Relaxed crystal structures

Te3Cl2 (P21/c), relaxed in r2SCAN+rVV10:
{"group": "P2_1/c", "cell": {"a": 7.111, "b": 8.686, "c": 11.316, "beta": 117.98}, "sites": [["Te", "4e", 0.0096, 0.2461, 0.4149], ["Te", "4e", 0.3005, 0.6595, 0.3547], ["Te", "4e", 0.3063, 0.147, 0.8295], ["Cl", "4e", 0.2187, 0.5128, 0.6683], ["Cl", "4e", 0.2431, 0.0093, 0.4857]]}

IrTeCl (Pmmn), no spin, relaxed in r2SCAN+rVV10:
{"group": "Pmmn", "origin": 1, "cell": {"a": 3.769, "b": 5.225, "c": 7.148}, "sites": [["Ir", "2a", 0, 0, 0.1602], ["Te", "2b", 0, 0.5, 0.0844], ["Cl", "2b", 0, 0.5, 0.6128]]}

TlRe3Te4Cl2 (P-1), relaxed in r2SCAN+rVV10:
{"group": "P-1", "cell": {"a": 9.048, "b": 9.345, "c": 7.001, "alpha": 78.24, "beta": 70.19, "gamma": 81.93}, "sites": [["Re", "2i", -0.0813, 0.0185, 0.2764], ["Re", "2i", 0.1692, 0.1087, -0.0292], ["Re", "2i", 0.1131, -0.1773, 0.0719], ["Te", "2i", 0.2224, -0.0552, 0.311], ["Te", "2i", 0.3728, -0.0869, -0.2432], ["Te", "2i", -0.0306, 0.3073, 0.1866], ["Te", "2i", -0.1451, -0.2673, 0.3884], ["Cl", "2i", 0.3913, 0.2442, -0.0656], ["Cl", "2i", 0.2588, -0.4124, 0.1689], ["Tl", "2i", 0.5735, 0.453, 0.2606]]}

ReTeCl (P-1), relaxed in r2SCAN+rVV10:
{"group": "P-1", "cell": {"a": 9.06, "b": 9.086, "c": 6.933, "alpha": 104.45, "beta": 69.85, "gamma": 70.99}, "sites": [["Re", "2i", -0.0869, 0.0249, 0.2948], ["Re", "2i", 0.1338, 0.1104, 0.0487], ["Re", "2i", 0.1857, -0.213, -0.0859], ["Te", "2i", 0.2564, -0.0794, 0.2488], ["Te", "2i", 0.4183, -0.1354, -0.3412], ["Te", "2i", -0.145, 0.3512, 0.4431], ["Cl", "2i", 0.0448, 0.2729, -0.1743], ["Cl", "2i", 0.2947, 0.265, 0.0927], ["Cl", "2i", 0.3978, -0.4839, -0.1705]]}

AuTeCl (P21/c), relaxed in r2SCAN+rVV10:
{"group": "P2_1/c", "cell": {"a": 6.235, "b": 7.456, "c": 7.147, "beta": 104.04}, "sites": [["Au", "4e", -0.0264, 0.1344, 0.2393], ["Te", "4e", 0.2173, 0.1307, -0.0112], ["Cl", "4e", -0.3113, 0.1006, 0.4081]]}

IrTe6Cl3 (R-3c), relaxed in r2SCAN+rVV10:
{"group": "R-3c", "cell": {"a": 13.857, "c": 10.142}, "sites": [["Ir", "6b", 0, 0, 0], ["Te", "36f", 0.1785, 0.092, 0.1568], ["Cl", "18e", 0.4048, 0, 0.25]]}

Rh3Te3BrCl2 (C2/m), relaxed in r2SCAN+rVV10:
{"group": "I2/m", "cell": {"a": 6.705, "b": 11.05, "c": 11.663, "beta": 92.25}, "sites": [["Rh", "4i", 0.0009, 0, 0.2479], ["Rh", "8j", -0.0047, 0.3319, 0.2492], ["Te", "4i", 0.3367, 0, 0.3635], ["Te", "8j", 0.3304, 0.3324, 0.3644], ["Br", "4i", 0.6698, 0, 0.1228], ["Cl", "8j", 0.6664, 0.3353, 0.1346]]}
